Relaxed structures from a DFT study of Cu on Ru's site at the coherent twin boundary on (10-11) in Ru (P63/mmc)

They can include metastable forms and reference structures, such as a clean host or a free molecule. Learned potentials proposed many of the starting structures, and made any amorphous part.

A guest at one site (CuRu251), relaxed in r2SCAN:
252
Lattice="0 -9.7272 0 9.465 4.8636 0 0 0 37.0777" pbc="T T T"
Ru 0 -4.65 0.803
Ru 2.704 -4.626 0.825
Ru 5.409 -4.65 0.803
Ru 8.112 -4.648 0.805
Ru 1.361 0.201 0.791
Ru 4.047 0.201 0.791
Ru 6.762 0.215 0.805
Cu 2.704 -7.265 1.142
Ru 1.354 -2.402 1.143
Ru 4.054 -2.402 1.143
Ru 6.78 -2.405 1.145
Ru 9.462 -2.403 1.145
Ru 5.411 2.461 1.145
Ru 8.093 2.459 1.145
Ru 5.412 -0.917 2.844
Ru 9.461 3.947 2.844
Ru 1.363 -5.752 2.856
Ru 4.046 -5.752 2.856
Ru 6.761 -5.772 2.855
Ru 2.704 -0.902 2.853
Ru 8.113 -0.908 2.855
Ru 1.353 -8.391 3.203
Ru 2.704 -3.53 3.195
Ru 5.411 -3.529 3.201
Ru 8.113 -3.53 3.198
Ru 4.055 1.336 3.203
Ru 6.761 1.333 3.198
Ru 9.463 1.334 3.201
Ru 2.704 -6.904 4.915
Ru 5.411 -6.905 4.918
Ru 1.353 -2.042 4.919
Ru 4.056 -2.042 4.919
Ru 6.756 -2.039 4.92
Ru 9.462 -2.042 4.918
Ru 8.118 2.824 4.92
Ru 0.012 -9.511 5.225
Ru 1.348 -4.658 5.239
Ru 4.061 -4.658 5.239
Ru 6.762 -4.661 5.238
Ru 2.704 0.197 5.237
Ru 5.397 0.216 5.225
Ru 8.111 0.203 5.238
Ru 1.353 -8.028 6.941
Ru 0 -3.17 6.938
Ru 2.704 -3.177 6.934
Ru 5.409 -3.17 6.938
Ru 8.115 -3.169 6.935
Ru 4.056 1.699 6.941
Ru 6.758 1.694 6.935
Ru 2.704 -5.759 7.321
Ru -0.001 -5.748 7.327
Ru 5.409 -5.748 7.327
Ru 1.351 -0.878 7.33
Ru 4.057 -0.878 7.33
Ru 6.762 -0.883 7.331
Ru 8.111 3.98 7.331
Ru 0 -9.182 9.213
Ru 1.352 -6.941 9.217
Ru 4.057 -6.941 9.217
Ru 1.352 -4.317 9.217
Ru 4.056 -4.317 9.217
Ru 6.76 -4.319 9.215
Ru 0 -2.077 9.214
Ru 2.704 -2.078 9.212
Ru 5.408 -2.077 9.214
Ru 8.113 -2.079 9.214
Ru 2.704 0.544 9.211
Ru 5.408 0.545 9.213
Ru 8.114 0.545 9.215
Ru 6.761 2.785 9.214
Ru -0.001 -5.747 11.102
Ru 2.704 -5.747 11.101
Ru 5.409 -5.747 11.102
Ru 1.353 -0.885 11.102
Ru 4.056 -0.885 11.102
Ru 6.76 -0.885 11.102
Ru 8.113 3.978 11.102
Ru 1.352 -8.033 11.493
Ru 0.001 -3.17 11.491
Ru 2.704 -3.169 11.491
Ru 5.408 -3.17 11.491
Ru 8.113 -3.17 11.492
Ru 4.057 1.694 11.493
Ru 6.761 1.694 11.492
Ru 0 -9.523 13.191
Ru 1.352 -4.66 13.193
Ru 4.056 -4.66 13.193
Ru 6.76 -4.661 13.192
Ru 2.704 0.204 13.191
Ru 5.409 0.204 13.191
Ru 8.113 0.203 13.192
Ru 0 -6.907 13.512
Ru 2.704 -6.907 13.512
Ru 5.409 -6.907 13.512
Ru 1.352 -2.043 13.512
Ru 4.057 -2.043 13.512
Ru 6.761 -2.043 13.513
Ru 8.113 2.82 13.513
Ru 1.352 -8.392 15.234
Ru 0 -3.529 15.234
Ru 2.704 -3.529 15.233
Ru 5.408 -3.529 15.234
Ru 8.113 -3.529 15.234
Ru 4.057 1.335 15.234
Ru 6.761 1.335 15.234
Ru 1.352 -5.771 15.58
Ru 4.057 -5.771 15.58
Ru 6.761 -5.771 15.58
Ru 0 -0.908 15.58
Ru 2.704 -0.908 15.58
Ru 5.408 -0.908 15.58
Ru 8.113 -0.907 15.58
Ru 0 -7.266 17.288
Ru 2.704 -7.266 17.288
Ru 1.352 -2.403 17.288
Ru 4.057 -2.403 17.288
Ru 6.761 -2.403 17.288
Ru 5.409 2.461 17.288
Ru 8.113 2.461 17.288
Ru 0 -4.647 17.629
Ru 2.704 -4.647 17.629
Ru 5.409 -4.647 17.629
Ru 8.113 -4.647 17.629
Ru 1.352 0.217 17.629
Ru 4.056 0.217 17.629
Ru 6.761 0.216 17.629
Ru 1.352 -6.138 19.343
Ru 4.056 -6.138 19.343
Ru 6.761 -6.138 19.343
Ru 0 -1.274 19.343
Ru 2.704 -1.274 19.343
Ru 5.408 -1.274 19.343
Ru 8.113 -1.274 19.343
Ru 0 -8.382 19.684
Ru 1.352 -3.518 19.684
Ru 4.056 -3.518 19.684
Ru 6.761 -3.518 19.684
Ru 2.704 1.345 19.684
Ru 5.408 1.345 19.684
Ru 8.113 1.345 19.684
Ru 0 -5.014 21.391
Ru 2.704 -5.013 21.391
Ru 5.409 -5.014 21.391
Ru 8.113 -5.013 21.391
Ru 1.352 -0.15 21.392
Ru 4.056 -0.15 21.392
Ru 6.761 -0.15 21.391
Ru 1.352 -7.256 21.738
Ru 4.056 -7.256 21.738
Ru 0 -2.392 21.738
Ru 2.704 -2.392 21.738
Ru 5.409 -2.392 21.738
Ru 8.113 -2.392 21.738
Ru 6.761 2.472 21.738
Ru 0 -8.742 23.459
Ru 1.352 -3.878 23.459
Ru 4.056 -3.878 23.459
Ru 6.761 -3.878 23.459
Ru 2.704 0.985 23.459
Ru 5.408 0.985 23.459
Ru 8.113 0.986 23.459
Ru 0 -6.125 23.78
Ru 2.704 -6.124 23.78
Ru 5.409 -6.125 23.78
Ru 1.352 -1.261 23.78
Ru 4.056 -1.261 23.78
Ru 6.761 -1.261 23.78
Ru 8.112 3.603 23.78
Ru 1.353 -7.615 25.48
Ru 4.056 -7.615 25.48
Ru -0.001 -2.751 25.479
Ru 2.704 -2.752 25.48
Ru 5.409 -2.751 25.479
Ru 8.113 -2.751 25.48
Ru 6.76 2.112 25.48
Ru 1.352 -5.036 25.87
Ru 4.057 -5.036 25.87
Ru 6.761 -5.036 25.87
Ru 0 -0.174 25.871
Ru 2.704 -0.173 25.87
Ru 5.408 -0.174 25.871
Ru 8.113 -0.173 25.87
Ru 1.352 -8.707 27.757
Ru 0 -6.467 27.757
Ru 2.704 -6.466 27.758
Ru 5.409 -6.467 27.757
Ru 0 -3.843 27.757
Ru 2.704 -3.843 27.758
Ru 5.408 -3.843 27.757
Ru 8.113 -3.843 27.757
Ru 1.352 -1.603 27.757
Ru 4.056 -1.603 27.757
Ru 6.761 -1.602 27.757
Ru 4.057 1.02 27.757
Ru 6.761 1.021 27.757
Ru 8.113 3.261 27.757
Ru 1.351 -5.037 29.644
Ru 4.058 -5.037 29.644
Ru 6.76 -5.038 29.643
Ru 0 -0.173 29.644
Ru 2.704 -0.175 29.644
Ru 5.408 -0.173 29.644
Ru 8.113 -0.174 29.643
Ru 1.351 -7.615 30.033
Ru 4.058 -7.615 30.033
Ru 0.001 -2.754 30.037
Ru 2.704 -2.754 30.036
Ru 5.408 -2.754 30.037
Ru 8.111 -2.751 30.035
Ru 6.762 2.112 30.035
Ru -0.001 -6.125 31.739
Ru 2.704 -6.127 31.73
Ru 5.409 -6.125 31.739
Ru 1.352 -1.263 31.733
Ru 4.057 -1.263 31.733
Ru 6.76 -1.262 31.735
Ru 8.113 3.601 31.735
Ru -0.001 -8.744 32.056
Ru 1.353 -3.883 32.053
Ru 4.055 -3.883 32.053
Ru 6.761 -3.878 32.053
Ru 2.704 0.991 32.057
Ru 5.409 0.983 32.056
Ru 8.113 0.986 32.053
Ru 1.354 -7.261 33.771
Ru 4.055 -7.261 33.771
Ru 0 -2.39 33.781
Ru 2.704 -2.392 33.771
Ru 5.408 -2.39 33.781
Ru 8.111 -2.395 33.775
Ru 6.763 2.469 33.775
Ru 0.012 -5.027 34.136
Ru 2.704 -5.007 34.125
Ru 5.397 -5.027 34.136
Ru 8.112 -5.011 34.122
Ru 1.351 -0.151 34.119
Ru 4.058 -0.151 34.119
Ru 6.761 -0.148 34.122
Ru 0.002 -8.381 35.832
Ru 1.353 -3.519 35.828
Ru 4.056 -3.519 35.828
Ru 6.761 -3.519 35.828
Ru 2.704 1.323 35.828
Ru 5.407 1.346 35.832
Ru 8.112 1.344 35.828
Ru 1.351 -6.14 36.164
Ru 4.057 -6.14 36.164
Ru 6.762 -6.138 36.167
Ru 0 -1.278 36.172
Ru 2.704 -1.271 36.17
Ru 5.409 -1.278 36.172
Ru 8.111 -1.275 36.167

A guest at one site (CuRu251), relaxed in r2SCAN:
252
Lattice="0 -9.7272 0 9.465 4.8636 0 0 0 37.0777" pbc="T T T"
Ru 0.002 -4.649 0.805
Ru 2.702 -4.649 0.805
Ru 5.428 -4.646 0.804
Ru 8.111 -4.648 0.805
Cu 1.352 0.215 0.804
Ru 4.058 0.216 0.805
Ru 6.741 0.218 0.804
Ru 1.352 -2.423 1.124
Ru 4.057 -2.401 1.148
Ru 6.76 -2.402 1.144
Ru 5.409 2.462 1.144
Ru 8.112 2.462 1.148
Ru 0.01 -7.252 1.158
Ru 2.694 -7.252 1.158
Ru 4.057 -5.769 2.848
Ru 8.112 -0.905 2.848
Ru 1.352 -5.774 2.85
Ru 6.759 -5.772 2.853
Ru 0 -0.906 2.857
Ru 2.704 -0.906 2.857
Ru 5.411 -0.908 2.853
Ru 1.352 -8.369 3.201
Ru 0.001 -3.53 3.198
Ru 2.703 -3.53 3.198
Ru 5.409 -3.529 3.198
Ru 8.115 -3.532 3.195
Ru 4.054 1.331 3.195
Ru 6.76 1.335 3.198
Ru 2.706 -6.906 4.921
Ru 5.408 -6.909 4.918
Ru 1.352 -2.051 4.915
Ru 4.044 -2.03 4.903
Ru 6.761 -2.046 4.918
Ru 9.464 -2.042 4.921
Ru 8.125 2.834 4.903
Ru 0.002 -9.519 5.242
Ru 1.352 -4.662 5.243
Ru 4.057 -4.662 5.232
Ru 6.759 -4.659 5.239
Ru 2.702 0.208 5.242
Ru 5.411 0.205 5.239
Ru 8.112 0.201 5.232
Ru 1.352 -8.039 6.936
Ru 0.001 -3.165 6.939
Ru 2.704 -3.165 6.939
Ru 5.408 -3.172 6.939
Ru 8.112 -3.169 6.935
Ru 4.057 1.695 6.935
Ru 6.762 1.692 6.939
Ru 0 -5.745 7.329
Ru 2.704 -5.745 7.329
Ru 5.409 -5.749 7.327
Ru 1.352 -0.883 7.335
Ru 4.057 -0.886 7.323
Ru 6.761 -0.885 7.327
Ru 8.113 3.978 7.323
Ru 0.001 -9.181 9.217
Ru 1.352 -6.939 9.214
Ru 4.056 -6.942 9.215
Ru 1.352 -4.316 9.214
Ru 4.057 -4.317 9.211
Ru 6.759 -4.318 9.215
Ru 2.706 -2.077 9.216
Ru 5.409 -2.077 9.215
Ru 8.113 -2.078 9.215
Ru 2.703 0.546 9.217
Ru 5.41 0.546 9.215
Ru 8.113 0.546 9.211
Ru 6.761 2.787 9.215
Ru 9.463 2.786 9.216
Ru 0 -5.749 11.103
Ru 2.704 -5.749 11.103
Ru 5.409 -5.748 11.102
Ru 1.352 -0.884 11.101
Ru 4.057 -0.883 11.102
Ru 6.76 -0.884 11.102
Ru 8.112 3.981 11.102
Ru 1.352 -8.033 11.491
Ru 0 -3.17 11.492
Ru 2.704 -3.17 11.492
Ru 5.408 -3.17 11.492
Ru 8.112 -3.168 11.493
Ru 4.057 1.695 11.493
Ru 6.761 1.694 11.492
Ru 0 -9.523 13.192
Ru 1.352 -4.66 13.192
Ru 4.056 -4.659 13.191
Ru 6.76 -4.66 13.192
Ru 2.704 0.204 13.192
Ru 5.409 0.204 13.192
Ru 8.113 0.205 13.191
Ru 0 -6.906 13.513
Ru 2.704 -6.906 13.513
Ru 5.409 -6.906 13.513
Ru 1.352 -2.043 13.512
Ru 4.056 -2.042 13.512
Ru 6.761 -2.043 13.513
Ru 8.113 2.821 13.512
Ru 1.352 -8.392 15.234
Ru 0 -3.529 15.234
Ru 2.704 -3.529 15.234
Ru 5.409 -3.529 15.234
Ru 8.113 -3.528 15.233
Ru 4.056 1.335 15.233
Ru 6.76 1.335 15.234
Ru 1.352 -5.771 15.581
Ru 4.057 -5.771 15.58
Ru 6.761 -5.771 15.581
Ru 0 -0.907 15.58
Ru 2.704 -0.907 15.58
Ru 5.409 -0.907 15.581
Ru 8.113 -0.907 15.58
Ru 0 -7.266 17.288
Ru 2.704 -7.266 17.288
Ru 1.352 -2.402 17.288
Ru 4.056 -2.402 17.288
Ru 6.761 -2.402 17.288
Ru 5.409 2.461 17.288
Ru 8.113 2.462 17.288
Ru 0 -4.647 17.629
Ru 2.704 -4.647 17.629
Ru 5.408 -4.647 17.629
Ru 8.113 -4.647 17.629
Ru 1.352 0.217 17.629
Ru 4.056 0.217 17.629
Ru 6.761 0.217 17.629
Ru 1.352 -6.137 19.343
Ru 4.056 -6.137 19.343
Ru 6.761 -6.137 19.343
Ru 0 -1.274 19.343
Ru 2.704 -1.274 19.343
Ru 5.409 -1.274 19.343
Ru 8.113 -1.274 19.343
Ru 0 -8.382 19.684
Ru 1.352 -3.518 19.684
Ru 4.056 -3.518 19.684
Ru 6.761 -3.518 19.684
Ru 2.704 1.345 19.684
Ru 5.409 1.345 19.684
Ru 8.113 1.345 19.684
Ru 0 -5.013 21.391
Ru 2.704 -5.013 21.391
Ru 5.409 -5.014 21.392
Ru 8.113 -5.013 21.392
Ru 6.761 -0.15 21.392
Ru 1.352 -0.15 21.392
Ru 4.056 -0.15 21.392
Ru 1.352 -7.255 21.738
Ru 4.056 -7.256 21.738
Ru 0 -2.392 21.738
Ru 2.704 -2.392 21.738
Ru 5.409 -2.392 21.738
Ru 8.113 -2.392 21.738
Ru 6.761 2.472 21.738
Ru 0 -8.742 23.46
Ru 1.352 -3.878 23.459
Ru 4.056 -3.878 23.459
Ru 6.761 -3.878 23.459
Ru 2.704 0.985 23.46
Ru 5.408 0.985 23.459
Ru 8.113 0.985 23.459
Ru 0 -6.124 23.78
Ru 2.704 -6.124 23.78
Ru 5.408 -6.124 23.78
Ru 1.352 -1.261 23.78
Ru 4.057 -1.262 23.78
Ru 6.761 -1.261 23.78
Ru 8.113 3.602 23.78
Ru 1.352 -7.615 25.48
Ru 4.056 -7.616 25.48
Ru 0 -2.752 25.48
Ru 2.705 -2.752 25.48
Ru 5.409 -2.751 25.48
Ru 8.113 -2.752 25.48
Ru 6.761 2.112 25.48
Ru 1.352 -5.036 25.87
Ru 4.056 -5.037 25.871
Ru 6.76 -5.037 25.87
Ru 0 -0.174 25.87
Ru 2.704 -0.174 25.87
Ru 5.409 -0.173 25.87
Ru 8.113 -0.174 25.871
Ru 1.352 -8.707 27.758
Ru 0 -6.467 27.759
Ru 2.705 -6.467 27.759
Ru 5.408 -6.467 27.757
Ru 0 -3.843 27.757
Ru 2.704 -3.843 27.757
Ru 5.409 -3.843 27.757
Ru 8.113 -3.844 27.757
Ru 1.352 -1.602 27.757
Ru 4.057 -1.604 27.755
Ru 6.761 -1.603 27.757
Ru 4.057 1.02 27.757
Ru 6.761 1.02 27.757
Ru 8.112 3.26 27.755
Ru 1.352 -5.037 29.646
Ru 4.056 -5.039 29.645
Ru 6.759 -5.037 29.644
Ru 0.001 -0.174 29.642
Ru 2.704 -0.174 29.642
Ru 5.41 -0.174 29.644
Ru 8.113 -0.175 29.645
Ru 1.352 -7.614 30.035
Ru 4.057 -7.616 30.035
Ru 0.001 -2.753 30.035
Ru 2.704 -2.753 30.035
Ru 5.409 -2.753 30.035
Ru 8.113 -2.752 30.035
Ru 6.761 2.11 30.035
Ru 2.706 -6.13 31.732
Ru 5.409 -6.125 31.732
Ru 1.352 -1.255 31.739
Ru 4.057 -1.264 31.735
Ru 6.76 -1.261 31.732
Ru 9.463 -1.267 31.732
Ru 8.112 3.6 31.735
Ru -0.001 -8.748 32.052
Ru 1.352 -3.873 32.058
Ru 4.056 -3.88 32.054
Ru 6.764 -3.879 32.057
Ru 2.705 0.979 32.052
Ru 5.406 0.984 32.057
Ru 8.113 0.984 32.054
Ru 4.045 -7.269 33.788
Ru 1.352 -7.249 33.777
Ru 2.709 -2.395 33.774
Ru 5.409 -2.392 33.776
Ru 8.125 -2.405 33.788
Ru 6.76 2.472 33.776
Ru 9.461 2.469 33.774
Ru 0 -5.015 34.122
Ru 2.704 -5.015 34.122
Ru 5.403 -5.018 34.121
Ru 8.111 -5.016 34.121
Ru 1.352 -0.154 34.125
Ru 4.059 -0.152 34.121
Ru 6.766 -0.154 34.121
Ru -0.001 -8.385 35.823
Ru 1.352 -3.519 35.831
Ru 4.058 -3.519 35.826
Ru 6.762 -3.519 35.828
Ru 2.705 1.342 35.823
Ru 5.407 1.345 35.828
Ru 8.111 1.344 35.826
Ru 1.352 -6.146 36.167
Ru 4.061 -6.129 36.176
Ru 6.76 -6.138 36.166
Ru 0.01 -1.296 36.165
Ru 2.694 -1.296 36.165
Ru 5.409 -1.275 36.166
Ru 8.109 -1.266 36.176
